Relaxed structures: amorphous SiO2/HfO2 with an oxide layer of 75% Na and 25% Zr

Each slab has the added oxide between SiO2 below and HfO2 above. Learned potentials melted, quenched and relaxed it. DFT then relaxed only its middle, for up to 12 steps.

A slab (Hf24Na6O103Si24Zr2), relaxed in r2SCAN:
159
Lattice="10.5 0 0 0 10.5 0 0 0 28" pbc="T T F"
O 10.209 9.089 5.113
O 7.659 10.104 5.103
O 9.969 1.146 5.2
O 5.818 1.536 5.218
O 5.078 9.391 5.178
O 4.571 6.675 5.294
O 2.568 8.235 5.313
O 1.618 2.688 5.463
Si 9.177 10.267 5.633
Si 6.171 0 5.679
O 4.926 4.071 5.665
O 2.42 5.132 5.704
Si 4.148 8.184 5.767
Si 1.2 8.951 5.827
O 1.77 10.483 5.839
O 7.561 3.459 5.852
Si 0.911 1.338 5.969
Si 6.017 2.934 6.057
Si 4.015 5.354 6.082
Si 1.333 4.062 6.298
O 10.188 4.301 6.305
Si 8.727 3.839 6.942
O 0.701 8.116 7.131
O 6.209 0.022 7.309
O 9.097 10.41 7.273
O 4.386 8.223 7.39
O 0.667 1.459 7.569
O 5.759 2.565 7.628
O 4.184 5.686 7.691
O 1.819 3.884 7.819
O 8.077 5.046 7.803
O 8.884 2.545 7.915
Si 9.695 1.157 8.159
Si 5.887 1.155 8.419
Si 4.749 7.035 8.45
O 1.927 6.458 8.585
O 6.361 6.863 8.66
Si 0.97 7.788 8.666
Si 1.76 4.928 9.062
Na 8.344 8.714 9.114
O 4.532 0.786 9.192
Si 7.271 5.563 9.161
O 1.947 8.931 9.294
O 7.056 1.225 9.546
O 10.178 7.443 9.516
O 9.745 0.461 9.592
O 0.345 4.964 9.833
O 4.105 7.463 9.886
O 2.959 4.38 9.984
O 6.233 4.631 9.989
O 8.338 6.021 10.262
Si 2.958 8.47 10.488
Si 4.215 0.701 10.785
Si 9.896 5.99 10.769
O 3.124 1.842 11.102
O 3.654 9.757 11.138
Si 9.871 0.619 11.209
Si 7.034 1.436 11.185
Si 3.149 3.466 11.29
O 0.053 2.063 11.407
O 5.594 0.845 11.638
Si 6.128 4.295 11.627
O 8.32 0.615 11.739
O 7.117 2.95 11.704
O 2.043 7.862 11.674
O 0.137 9.814 11.745
O 4.592 3.778 11.89
O 9.838 4.68 11.966
O 10.121 7.117 11.97
O 1.891 3.782 12.248
Si 0.293 3.417 12.308
Si 0.615 8.341 12.355
O 6.468 5.305 12.769
Na 8.316 4.664 13.743
O 0.078 2.96 13.817
O 0.702 8.535 13.932
Na 2.489 2.081 14.299
Na 5.04 5.502 14.736
Na 5.429 2.245 15.217
O 3.615 3.735 15.328
O 8.865 0.359 15.415
O 3.887 0.711 15.403
Na 0.142 5.983 15.407
Zr 10.04 2.172 15.598
O 8.454 3.434 15.624
Zr 10.333 9.374 15.61
O 9.146 7.774 15.743
O 1.028 0.639 15.767
O 0.739 3.355 16.711
Hf 2.914 0.221 16.883
Hf 2.867 4.047 17.041
O 4.206 5.853 17.021
O 1.429 8.804 16.986
O 1.628 5.82 17.11
O 4.057 8.933 17.131
O 6.639 2.066 17.161
O 6.925 5.631 17.204
O 9.37 5.557 17.227
O 6.866 9.07 17.165
Hf 7.863 0.372 17.291
Hf 8.22 7.306 17.487
Hf 8.236 3.881 17.594
Hf 2.997 7.331 17.623
O 9.342 1.818 17.67
O 2.595 2.076 17.678
O 9.431 9.605 17.667
O 4.447 3.811 18.471
O 4.428 0.406 18.58
Hf 0.699 2.323 18.633
Hf 0.294 5.564 18.713
Hf 5.532 5.611 18.666
Hf 5.49 9.088 18.677
Hf 5.458 2.105 18.794
Hf 0.421 9.005 18.813
O 9.674 7.347 18.914
O 9.707 3.868 19.028
O 1.298 0.34 19.115
O 4.391 7.335 19.094
O 6.967 0.362 19.184
O 6.882 3.868 19.198
O 1.737 4.029 19.203
O 1.707 7.39 19.23
O 6.905 7.388 19.17
O 0.496 2.136 20.85
O 5.747 2.138 20.854
O 0.501 5.639 20.853
O 5.75 5.636 20.853
O 0.499 9.14 20.853
O 5.75 9.139 20.855
O 8.275 2.137 21.049
O 8.278 5.637 21.048
O 3.025 2.138 21.052
O 3.028 5.636 21.051
O 3.027 9.138 21.051
O 8.276 9.137 21.057
Hf 1.914 0.386 21.336
Hf 7.164 0.387 21.339
Hf 1.914 3.887 21.337
Hf 7.163 3.887 21.336
Hf 1.916 7.387 21.336
Hf 7.165 7.387 21.338
Hf 4.499 2.137 22.441
Hf 9.751 2.136 22.437
Hf 4.502 5.635 22.44
Hf 9.75 5.636 22.438
Hf 4.501 9.137 22.439
Hf 9.754 9.136 22.441
O 0.549 0.388 22.81
O 5.798 0.389 22.812
O 0.546 3.887 22.808
O 5.797 3.886 22.81
O 0.548 7.388 22.809
O 5.798 7.385 22.811
O 3.356 0.388 22.863
O 8.608 0.389 22.865
O 3.355 3.888 22.865
O 8.606 3.887 22.861
O 3.357 7.388 22.862
O 8.607 7.384 22.864

A slab (Hf24Na6O103Si24Zr2), relaxed in r2SCAN:
159
Lattice="10.5 0 0 0 10.5 0 0 0 29" pbc="T T F"
O 7.376 3.233 5.241
O 6.539 0.26 5.649
Si 7.037 1.801 6.026
O 9.09 5.178 6.141
O 6.461 5.6 6.195
Si 7.638 4.477 6.282
O 8.537 1.467 6.554
O 10.352 9.984 6.611
O 4.227 7.091 6.655
O 6.605 8.215 6.714
O 0.634 2.072 6.834
O 5.668 2.308 6.766
O 10.481 7.232 6.869
Si 6.073 9.755 6.866
Si 5.798 6.813 7.024
O 4.453 9.65 7.003
Si 9.944 0.983 7.141
O 2.06 8.692 7.136
O 3.15 3.108 7.231
O 0.946 4.693 7.243
Si 10.15 5.696 7.267
Si 0.469 8.68 7.386
Si 3.575 8.362 7.473
Si 1.544 3.213 7.572
O 7.687 3.846 7.78
Si 4.573 2.698 7.892
O 6.627 10.364 8.281
O 5.784 6.479 8.631
O 9.738 0.863 8.741
O 4.537 1.378 8.848
O 5.279 3.87 8.806
O 9.519 5.755 8.76
O 0.088 8.867 8.968
O 3.736 7.984 9.062
O 1.504 2.949 9.16
Si 6.876 3.673 9.164
Si 5.978 0.838 9.413
O 6.982 2.118 9.67
Si 4.582 6.772 9.699
Si 0.051 10.331 9.695
O 1.588 0.365 9.885
O 7.495 4.756 10.199
Si 9.056 5.295 10.231
O 3.45 5.733 10.163
Si 1.889 1.905 10.382
O 5.621 0.051 10.784
O 9.798 4.035 10.878
O 7.604 8.682 11.012
O 3.31 2.129 11.124
O 5.311 7.25 11.055
O 9.74 10.292 11.081
O 9.323 6.572 11.193
O 0.782 2.087 11.538
Si 3.101 5.399 11.747
O 1.706 4.532 11.779
Si 6.463 7.921 11.906
Si 8.508 9.717 11.915
Si 0.396 3.589 12.011
O 4.352 4.38 12.079
Si 5.787 0.308 12.429
O 5.647 2.054 12.411
Si 4.174 2.799 12.364
O 7.543 0.368 12.561
Na 3.508 8.709 12.574
O 2.876 6.61 12.736
Si 8.921 7.055 12.677
Na 7.926 2.724 12.757
O 7.279 6.819 12.832
O 5.884 9.036 12.892
O 9.198 8.657 12.989
O 4.411 0.222 13.395
O 10.358 3.562 13.481
O 3.44 2.745 13.819
O 9.52 6.188 13.849
Na 1.183 5.474 13.987
O 7.452 3.614 14.825
Na 0.832 2.194 14.982
Zr 4.134 1.331 15.091
Zr 7.962 5.664 15.193
Na 6.013 8.844 15.258
O 2.458 0.655 15.78
O 5.897 0.666 15.785
O 9.284 1.606 15.817
O 6.234 6.496 15.78
Na 10.429 8.66 15.759
Si 8.405 2.959 15.964
O 9.308 4.319 16.279
O 8.926 7.043 16.269
O 7.545 2.532 17.331
O 4.177 2.11 17.351
O 0.887 7.327 17.547
O 0.792 2.071 17.603
O 4.109 4.841 17.613
O 4.046 7.39 17.574
O 0.57 10.038 17.567
O 0.94 4.826 17.696
Hf 5.721 6.11 17.684
O 4.261 10.119 17.712
O 7.779 10.241 17.668
Hf 2.462 0.858 17.842
Hf 5.951 0.893 17.786
Hf 9.551 0.935 17.814
O 7.607 5.272 17.791
Hf 9.697 5.989 17.771
Hf 2.492 6.167 18.145
O 6.174 7.699 18.873
O 9.336 7.627 19.049
Hf 0.75 3.426 19.145
Hf 4.226 3.448 19.109
Hf 7.649 3.686 19.125
Hf 0.695 8.723 19.124
Hf 4.24 8.751 19.126
O 9.365 2.387 19.209
Hf 7.767 8.919 19.205
O 5.984 2.374 19.26
O 2.533 2.32 19.354
O 2.407 10.091 19.518
O 5.866 4.899 19.583
O 9.507 4.861 19.568
O 2.459 7.595 19.553
O 5.98 10.129 19.606
O 9.518 10.145 19.625
O 2.508 4.837 19.679
O 0.719 3.717 21.268
O 4.213 3.718 21.267
O 7.716 3.723 21.262
O 0.714 8.969 21.265
O 4.222 8.97 21.263
O 7.713 8.97 21.265
O 7.717 0.998 21.45
O 0.715 0.993 21.465
O 4.219 0.993 21.459
O 0.719 6.243 21.461
O 4.216 6.245 21.457
O 7.716 6.246 21.458
Hf 5.965 5.13 21.748
Hf 9.466 5.132 21.748
Hf 2.466 10.381 21.748
Hf 5.969 10.378 21.748
Hf 9.464 10.381 21.749
Hf 2.467 5.128 21.753
Hf 4.218 2.463 22.85
Hf 7.716 2.465 22.844
Hf 0.717 7.715 22.848
Hf 4.218 7.714 22.848
Hf 7.715 7.715 22.849
Hf 0.716 2.466 22.852
O 2.466 3.756 23.227
O 5.965 3.755 23.218
O 9.465 3.758 23.22
O 2.467 9.008 23.217
O 5.966 9.007 23.224
O 9.461 9.008 23.221
O 2.468 1.315 23.276
O 5.971 1.314 23.273
O 9.461 1.317 23.276
O 2.468 6.567 23.276
O 5.965 6.564 23.275
O 9.466 6.566 23.274

A slab (Hf24Na6O103Si24Zr2), relaxed in r2SCAN:
159
Lattice="10.5 0 0 0 10.5 0 0 0 28" pbc="T T F"
O 6.931 1.698 5.013
O 6.355 4.455 5.242
O 7.755 9.486 5.237
O 8.863 3.273 5.362
O 6.727 7.056 5.512
O 9.401 7.14 5.6
Si 7.271 3.165 5.657
Si 6.895 0.259 5.814
O 0.881 2.665 5.85
O 5.298 10.439 5.816
O 4.234 6.1 5.927
Si 8.002 7.991 5.899
Si 5.842 5.8 6.058
O 1.516 6.285 6.065
O 3.029 1.208 6.434
Si 10.006 3.238 6.499
O 3.01 3.944 6.457
Si 10.464 6.344 6.606
Si 2.876 5.554 6.65
Si 2.219 2.569 6.769
O 10.113 4.796 6.945
Si 4.367 0.51 7.02
O 7.133 3.147 7.269
O 7.339 0.576 7.373
O 8.03 8.326 7.483
O 6.109 5.636 7.645
O 9.803 2.257 7.817
O 5.075 1.674 7.922
O 10.271 7.116 8.03
O 4.183 9.731 7.982
Si 6.678 1.872 8.14
Na 9.203 10.385 8.095
O 1.797 2.549 8.348
O 2.779 5.827 8.25
Si 8.895 7.682 8.688
O 0.667 0.312 8.876
O 6.04 7.934 8.941
Si 0.487 1.931 8.973
O 1.619 8.44 8.996
Si 6.418 6.349 9.072
O 8.061 6.407 9.268
Si 4.747 8.852 9.283
Si 2.346 6.967 9.433
O 6.868 1.961 9.688
O 3.76 7.698 9.794
O 9.099 8.69 9.885
Si 1.458 9.77 9.874
O 5.772 5.506 10.255
O 2.75 0.027 10.432
O 8.909 0.614 10.411
O 0.511 2.516 10.44
O 5.151 9.842 10.522
O 1.541 6.294 10.584
Si 7.836 1.772 10.967
O 8.644 3.185 11.026
Si 9.398 9.73 11.147
Na 9.869 6.073 11.214
O 0.526 9.617 11.203
Si 3.96 10.378 11.523
Si 10.127 3.025 11.709
Si 5.35 5.309 11.83
O 4.338 4.008 11.917
O 4.184 1.317 12.189
O 4.585 6.691 12.234
O 7.229 1.299 12.323
O 0.096 4.374 12.404
Na 2.227 5.045 12.383
O 3.55 9.166 12.566
O 8.849 9.466 12.588
O 6.599 5.114 12.78
O 10.089 1.995 12.931
Si 4.177 2.751 13.021
Si 3.977 7.725 13.319
Na 1.1 9.606 13.626
O 2.662 6.911 13.845
O 2.857 3.022 13.909
Zr 8.479 0.686 13.955
O 5.347 2.891 14.12
Hf 10.074 3.735 14.471
Hf 6.946 4.127 14.527
O 8.742 5.11 14.482
O 4.91 8.116 14.546
O 8.215 2.589 14.659
Na 8.58 7.36 14.811
O 10.236 0.332 14.93
O 0.468 7.739 14.892
O 7.086 10.244 14.908
O 1.071 5.069 14.97
Si 1.605 6.58 15.064
O 3.951 0.761 15.193
Hf 5.258 9.879 15.485
Hf 3.602 2.595 15.912
O 6.168 4.762 16.16
O 10.216 2.849 16.328
O 2.16 6.942 16.577
Hf 0.325 0.771 16.769
O 2.011 1.892 16.823
O 9.293 6.921 16.895
Hf 0.32 8.149 16.951
O 1.733 9.725 17.024
O 9.472 9.646 17.093
O 5.146 2.431 17.215
O 2.857 4.277 17.246
O 5.457 9.812 17.355
Hf 0.982 3.667 17.679
Hf 6.01 4.216 18.085
O 7.72 5.047 18.493
O 0.66 5.514 18.454
Zr 2.751 6.155 18.481
Na 5.714 7.829 18.498
Hf 5.711 0.979 18.642
O 4.595 5.534 18.651
Hf 9.119 6.291 18.743
O 0.379 0.275 18.884
O 7.399 0.066 18.981
O 3.77 0.661 19.03
Hf 2.27 9.977 19.024
O 6.81 2.653 19.143
O 0.251 8.071 19.087
O 3.354 8.071 19.059
Hf 9.079 9.768 19.097
O 0.5 2.792 19.248
O 7.899 7.904 19.197
O 9.136 1.175 20.849
O 2.132 6.429 20.849
O 5.638 6.432 20.847
O 9.141 6.425 20.847
O 2.137 1.18 20.852
O 5.64 1.181 20.851
O 2.138 3.706 21.04
O 5.637 3.707 21.038
O 9.137 3.701 21.043
O 2.138 8.956 21.041
O 5.637 8.957 21.038
O 9.139 8.952 21.04
Hf 0.388 2.587 21.332
Hf 3.887 2.59 21.332
Hf 7.386 2.588 21.333
Hf 0.387 7.835 21.333
Hf 3.886 7.841 21.33
Hf 7.386 7.839 21.328
Hf 2.137 5.173 22.431
Hf 5.638 5.174 22.428
Hf 9.138 5.172 22.432
Hf 2.138 10.423 22.433
Hf 5.638 10.424 22.432
Hf 9.137 10.421 22.432
O 0.385 1.212 22.804
O 3.888 1.215 22.803
O 7.388 1.214 22.808
O 0.385 6.463 22.808
O 3.886 6.465 22.799
O 7.387 6.466 22.799
O 0.389 4.022 22.858
O 3.888 4.024 22.858
O 7.384 4.025 22.858
O 0.388 9.272 22.86
O 3.889 9.273 22.859
O 7.386 9.273 22.855

A slab (Hf24Na6O103Si24Zr2), relaxed in r2SCAN:
159
Lattice="10.5 0 0 0 10.5 0 0 0 29" pbc="T T F"
O 0.493 5.216 5.47
O 2.573 7.153 5.658
O 10.473 7.84 5.913
O 10.097 2.412 6.074
Si 1.056 6.641 6.096
O 5.292 7.533 6.178
O 3.752 9.564 6.21
O 7.954 8.522 6.323
Si 0.107 3.94 6.462
O 7.368 5.939 6.538
Si 3.743 7.962 6.51
O 5.491 1.182 6.676
Si 6.806 7.455 6.793
O 10.063 10.273 6.8
O 2.925 1.389 6.949
Si 9.496 8.738 6.865
Si 4.159 0.345 7.102
O 8.011 1.134 7.21
Si 9.605 1.288 7.182
O 1.523 3.655 7.166
O 6.892 3.44 7.33
O 9.396 4.462 7.4
Si 6.64 1.864 7.607
Si 7.82 4.749 7.563
O 1.114 6.364 7.688
Si 2.595 2.684 7.84
O 3.295 7.754 8.075
O 3.906 3.559 8.159
O 6.683 7.696 8.405
O 9.544 8.254 8.427
O 5.128 5.672 8.627
O 4.412 10.347 8.639
O 10.08 1.79 8.676
Si 2.109 6.927 8.82
O 7.615 5.301 9.082
O 6.284 1.548 9.173
O 2.072 2.208 9.276
Si 4.027 4.717 9.28
Si 6.416 6.373 9.29
O 2.699 5.618 9.503
Si 0.712 1.351 9.782
O 1.329 7.864 9.838
Si 5.233 0.559 9.894
Si 10.39 8.614 9.851
O 0.386 10.22 9.921
Na 8.43 3.561 10.608
O 4.512 1.669 10.828
O 4.134 4.185 10.767
O 5.993 9.991 10.813
O 6.149 6.471 10.857
O 9.61 7.909 11.107
O 0.508 2.085 11.186
Si 4.864 3.06 11.639
O 6.353 3.829 11.73
O 8.322 5.601 11.902
Si 6.675 5.456 12.062
Si 9.325 6.853 12.392
Si 6.496 10.081 12.393
O 8.075 0.038 12.498
O 8.894 2.661 12.568
Si 0.038 2.409 12.701
O 5.845 0.944 13.013
O 0.185 6.172 12.978
O 4.173 2.815 13.082
O 6.096 8.738 13.108
Na 3.868 7.166 13.172
O 0.789 3.628 13.38
O 5.973 5.949 13.38
Si 8.613 1.254 13.465
O 10.312 1.049 13.578
O 8.557 7.566 13.597
O 3.458 0.093 13.717
Si 4.48 1.349 13.796
O 2.684 5.469 13.849
Si 1.15 5.174 13.96
Zr 6.738 7.482 14.698
O 8.026 1.506 14.889
Na 3.841 3.908 15.267
O 4.563 1.566 15.378
Na 9.76 7.078 15.408
Na 8.909 3.671 15.523
O 0.598 5.23 15.505
O 5.187 8.631 15.657
O 2.015 8.951 15.737
Zr 3.699 10.03 15.689
O 7.053 5.73 15.811
Na 9.074 10.223 15.764
O 7.802 8.322 16.16
O 5.109 0.059 17.432
O 2.563 0.274 17.391
O 7.69 3.423 17.423
O 2.418 3.51 17.363
O 5.158 3.566 17.421
O 2.519 6.912 17.446
O 10.497 0.062 17.511
O 7.641 0.157 17.503
O 10.4 3.408 17.489
O 10.479 7.153 17.461
Hf 6.466 5.164 17.589
Hf 1.263 5.272 17.618
Hf 1.378 8.743 17.608
Hf 6.409 8.913 17.556
O 5.495 7.006 17.706
Hf 6.517 1.813 17.813
Hf 1.263 1.829 17.927
O 8.052 5.488 18.827
O 7.996 8.638 18.935
Hf 9.094 0.012 18.999
Hf 3.837 3.585 18.999
Hf 9.085 3.558 18.977
Hf 3.919 6.984 18.991
Hf 3.869 0.071 19.065
Hf 9.278 7.11 19.069
O 2.785 8.812 19.069
O 2.714 5.251 19.2
O 7.969 1.813 19.293
O 2.694 1.841 19.356
O 5.267 1.792 19.427
O 0.042 5.281 19.382
O 5.276 8.907 19.45
O 10.482 1.785 19.493
O 5.242 5.213 19.473
O 0.023 8.83 19.485
O 4.116 0.054 21.131
O 9.367 0.051 21.127
O 4.116 3.558 21.133
O 9.368 3.553 21.123
O 4.116 7.054 21.134
O 9.365 7.052 21.124
O 1.396 0.051 21.331
O 6.646 0.05 21.317
O 1.397 3.549 21.327
O 6.646 3.551 21.319
O 6.643 7.048 21.325
O 1.397 7.052 21.329
Hf 0.283 1.8 21.613
Hf 5.531 1.8 21.609
Hf 0.284 5.301 21.609
Hf 5.529 5.298 21.616
Hf 0.283 8.8 21.612
Hf 5.531 8.8 21.611
Hf 8.117 0.048 22.709
Hf 2.87 0.051 22.719
Hf 8.119 3.548 22.708
Hf 2.869 3.55 22.72
Hf 8.12 7.047 22.71
Hf 2.869 7.051 22.721
O 1.724 1.801 23.144
O 4.166 1.804 23.085
O 6.973 1.798 23.132
O 9.415 1.803 23.083
O 1.723 5.301 23.14
O 4.166 5.301 23.095
O 6.974 5.296 23.138
O 9.415 5.298 23.08
O 1.725 8.801 23.143
O 4.168 8.803 23.09
O 6.974 8.801 23.133
O 9.415 8.797 23.083

A slab (Hf24Na6O103Si24Zr2), relaxed in r2SCAN:
159
Lattice="10.5 0 0 0 10.5 0 0 0 28" pbc="T T F"
O 1.396 0.926 5.017
O 4.021 1.155 5.059
O 2.792 8.955 5.064
O 6.609 2.054 5.213
O 0.823 3.657 5.322
Si 2.76 0.124 5.477
O 9.337 1.757 5.464
O 4.261 6.503 5.514
O 4.731 3.863 5.587
Si 0.438 2.083 5.707
Si 5.057 2.26 5.745
O 1.676 6.366 5.912
Si 2.963 7.455 5.895
O 9.622 5.495 6.124
Si 7.914 2.068 6.218
Si 0.707 5.04 6.261
Si 5.08 5.308 6.312
O 6.716 5.609 6.325
O 8.079 3.522 6.922
Si 8.201 5.135 6.894
O 2.84 0.066 7.096
O 0.707 1.94 7.289
O 7.493 1.018 7.408
O 5.08 1.998 7.358
O 3.342 8.028 7.372
O 5.368 9.921 7.671
O 1.086 4.467 7.773
O 4.499 5.243 7.841
Si 3.788 9.513 7.865
Si 6.01 0.874 8.087
O 8.447 5.785 8.351
Si 0.792 3.009 8.492
O 2.429 3.388 9.144
Si 3.474 4.737 9.067
O 8.974 8.21 9.088
O 3.53 9.087 9.448
O 2.779 6.2 9.544
Si 8.065 6.876 9.509
O 10.285 2.645 9.65
O 6.228 0.936 9.686
O 1.05 8.21 9.698
O 6.57 7.207 9.873
O 10.179 10.477 9.851
Si 2.586 7.798 9.963
Si 10.091 8.865 10.047
O 4.506 4.325 10.257
Si 10.033 1.369 10.668
Na 5.686 9.101 10.687
O 8.81 6.194 10.824
Si 6.854 1.308 11.211
O 8.497 1.562 11.155
O 3.369 2.226 11.468
Si 4.557 3.324 11.544
O 6.065 2.701 11.581
O 2.888 7.73 11.58
O 9.636 8.553 11.574
O 0.774 1.439 11.728
Na 1.984 5.452 11.802
Na 6.29 6.008 11.884
O 2.94 10.268 11.95
O 6.497 0.161 12.232
Si 9.164 7.064 12.162
Si 2.33 1.254 12.266
O 4.347 4.261 12.824
O 10.483 6.338 12.786
Si 2.708 8.881 12.758
O 7.924 7.262 13.119
O 1.18 8.965 13.278
Na 8.008 9.552 13.57
O 2.46 1.494 13.835
O 3.796 8.601 13.914
O 2.053 5.534 13.996
Na 5.152 1.312 14.316
Si 0.538 5.979 14.312
Zr 3.841 4.649 14.772
O 4.929 6.399 14.77
Si 0.702 8.898 14.841
O 9.887 5.053 14.97
O 10.248 2.278 15.201
Na 7.378 6.739 15.179
O 0.642 7.333 15.206
Si 4.477 7.878 15.252
O 9.747 9.495 15.252
O 5.388 3.447 15.408
O 2.368 3.579 15.625
O 1.885 9.734 15.59
Zr 1.549 1.575 15.695
O 5.815 8.732 15.659
Hf 9.715 3.717 16.441
O 3.531 7.706 16.578
O 7.353 5.515 17.04
O 3.185 1.815 17.073
O 7.909 2.952 17.094
O 7.651 0.197 17.206
Hf 6.097 3.942 17.193
O 4.126 4.968 17.236
O 0.667 0.257 17.349
O 0.749 5.143 17.347
Hf 9.423 9.575 17.344
O 0.705 2.722 17.39
Hf 2.321 9.191 17.625
Hf 6.144 9.32 17.623
O 4.221 10.044 17.568
Hf 2.395 3.821 17.701
O 0.344 8.188 17.838
O 8.007 8.162 17.753
O 5.751 2.437 18.526
O 5.707 7.683 18.714
Hf 4.059 1.197 18.808
Hf 7.697 1.536 18.8
Hf 4.127 6.431 18.753
Hf 0.721 6.462 18.813
Hf 7.516 6.463 18.773
O 2.543 7.67 18.949
Hf 0.585 1.477 18.99
O 9.376 2.512 19.195
O 5.897 5.173 19.239
O 9.368 10.457 19.24
O 6.009 0.027 19.317
O 2.431 2.536 19.304
O 2.434 5.212 19.305
O 9.355 5.728 19.254
O 2.336 10.429 19.309
O 0.636 1.143 20.961
O 4.145 1.143 20.963
O 7.635 1.144 20.964
O 0.64 6.395 20.961
O 4.144 6.392 20.962
O 7.637 6.394 20.962
O 0.64 3.864 21.15
O 4.142 3.862 21.152
O 7.644 3.864 21.154
O 0.636 9.115 21.164
O 4.139 9.114 21.161
O 7.634 9.113 21.163
Hf 2.391 4.978 21.439
Hf 5.892 4.98 21.439
Hf 9.391 4.978 21.44
Hf 2.387 10.226 21.445
Hf 9.384 10.227 21.447
Hf 5.887 10.23 21.45
Hf 0.638 2.391 22.544
Hf 4.14 2.392 22.546
Hf 7.64 2.392 22.548
Hf 0.636 7.637 22.55
Hf 4.138 7.638 22.55
Hf 7.634 7.638 22.552
O 2.388 1.092 22.917
O 5.888 1.095 22.927
O 9.385 1.092 22.92
O 2.387 6.338 22.917
O 5.889 6.341 22.921
O 9.388 6.34 22.919
O 2.389 3.534 22.964
O 5.89 3.538 22.965
O 9.392 3.536 22.97
O 2.387 8.781 22.973
O 5.885 8.785 22.979
O 9.384 8.782 22.975

A slab (Hf24Na6O103Si24Zr2), relaxed in r2SCAN:
159
Lattice="10.5 0 0 0 10.5 0 0 0 28" pbc="T T F"
O 1.267 0.123 5.084
O 0.49 7.967 5.189
O 6.557 0.323 5.279
O 2.345 2.781 5.256
O 9.202 10.196 5.325
O 3.813 0.568 5.396
O 9.549 5.747 5.577
Si 2.338 1.19 5.714
O 1.743 5.409 5.742
O 5.148 8.707 5.685
Si 0.176 9.542 5.656
O 7.135 4.186 5.902
Si 5.132 10.328 5.941
O 4.388 4.452 5.969
Si 0.481 6.482 5.975
O 7.004 6.656 5.998
Si 2.765 4.144 6.111
Si 7.849 10.387 6.21
Si 8.097 5.47 6.278
Si 6.256 7.944 6.617
Si 5.749 4.013 6.793
O 7.51 8.94 6.88
O 1.971 1.234 7.297
O 5.652 2.505 7.347
O 0.181 9.492 7.271
O 7.8 0.941 7.471
O 0.517 6.892 7.549
O 5.297 0.058 7.567
O 2.685 3.723 7.682
O 8.501 5.274 7.853
O 5.387 7.601 7.947
Si 6.307 1.23 8.118
O 5.978 4.854 8.183
Si 0.326 8.301 8.339
Si 2.272 2.344 8.427
Si 7.382 5.002 9.04
O 0.904 2.596 9.208
O 9.54 8.229 9.348
O 1.624 8.461 9.343
Na 9.24 2.031 9.361
O 3.43 1.845 9.461
Na 0.064 4.665 9.488
Si 5.788 7.451 9.47
O 6.495 1.428 9.699
O 6.967 6.382 9.852
O 8.018 3.926 9.969
O 6.378 8.884 9.956
O 4.422 7.136 10.239
Si 1.841 8.894 10.914
Si 3.182 1.319 10.975
Si 9.549 7.941 10.964
O 2.452 10.371 10.96
O 9.796 6.352 11.194
Si 6.233 1.399 11.332
Si 6.748 9.017 11.524
O 4.658 1.226 11.616
O 0.34 8.752 11.556
O 0.708 4.355 11.795
O 8.203 8.329 11.753
O 6.958 0.054 11.876
O 2.334 2.304 11.917
Si 4.273 7.23 11.861
Na 6.774 5.023 12.037
O 2.754 7.975 11.958
O 6.926 2.573 12.176
O 5.494 8.331 12.331
Si 10.165 5.42 12.498
Si 1.07 2.996 12.609
O 4.496 5.862 12.558
O 10.307 1.964 12.834
O 8.945 4.541 13.05
Zr 8.406 2.545 13.624
O 0.386 6.303 13.646
O 0.601 9.711 14.138
O 1.39 3.41 14.161
Zr 1.372 7.935 14.353
O 7.817 0.816 14.489
O 6.966 6.417 14.466
Na 4.704 5.273 14.604
O 2.74 0.819 14.719
Na 5.679 8.214 14.664
Hf 0.804 0.991 14.928
O 3.255 7.378 14.939
O 7.332 3.758 15
O 9.661 2.476 15.421
Si 7.674 5.368 15.361
O 5.532 10.43 15.479
Si 7.08 0.337 15.829
Hf 0.48 4.065 15.86
O 9.241 5.151 15.885
Hf 3.829 0.474 16.274
O 1.056 7.862 16.293
O 7.7 9.561 16.598
O 0.744 0.252 16.746
O 1.665 2.541 16.663
O 1.788 5.248 16.827
O 7.069 1.65 16.872
O 4.406 2.316 16.882
O 7.078 5.241 16.942
O 4.31 5.396 16.898
Hf 2.943 7.01 16.899
Hf 8.159 3.36 17.027
O 3.201 9.174 17.031
Hf 3.173 3.774 17.586
O 9.958 3.363 17.831
Hf 0.734 9.107 18.062
O 4.641 7.378 18.281
O 9.689 7.949 18.271
O 4.602 0.318 18.368
Hf 0.628 1.712 18.428
Hf 5.771 5.674 18.454
Hf 8.148 9.155 18.504
Hf 5.757 1.964 18.581
O 9.762 0.066 18.682
Na 9.773 5.774 18.767
O 7.243 3.524 18.851
O 4.724 3.844 18.892
O 2.134 7.716 18.863
O 7.139 7.26 19.032
Hf 3.907 9.087 18.954
O 1.982 0.134 19.053
O 7.053 0.304 19.124
O 1.91 3.349 19.055
O 0.516 1.991 20.661
O 5.762 1.996 20.666
O 0.508 5.495 20.665
O 5.76 5.49 20.651
O 0.509 8.985 20.667
O 5.763 8.986 20.66
O 3.04 1.989 20.86
O 8.289 1.993 20.855
O 3.034 5.49 20.853
O 8.287 5.493 20.864
O 3.037 8.988 20.855
O 8.288 8.994 20.867
Hf 1.925 0.239 21.146
Hf 1.924 3.74 21.144
Hf 7.173 3.743 21.145
Hf 1.919 7.24 21.148
Hf 7.175 7.242 21.145
Hf 7.176 0.243 21.15
Hf 4.508 1.99 22.249
Hf 9.76 1.992 22.244
Hf 4.51 5.489 22.236
Hf 4.509 8.987 22.242
Hf 9.758 5.492 22.252
Hf 9.761 8.991 22.254
O 0.553 0.242 22.617
O 5.802 0.239 22.618
O 0.553 3.743 22.617
O 5.803 3.747 22.617
O 0.552 7.242 22.626
O 5.801 7.236 22.613
O 3.362 0.238 22.673
O 8.613 0.248 22.678
O 3.362 3.741 22.67
O 8.611 3.74 22.674
O 3.361 7.24 22.669
O 8.61 7.243 22.679
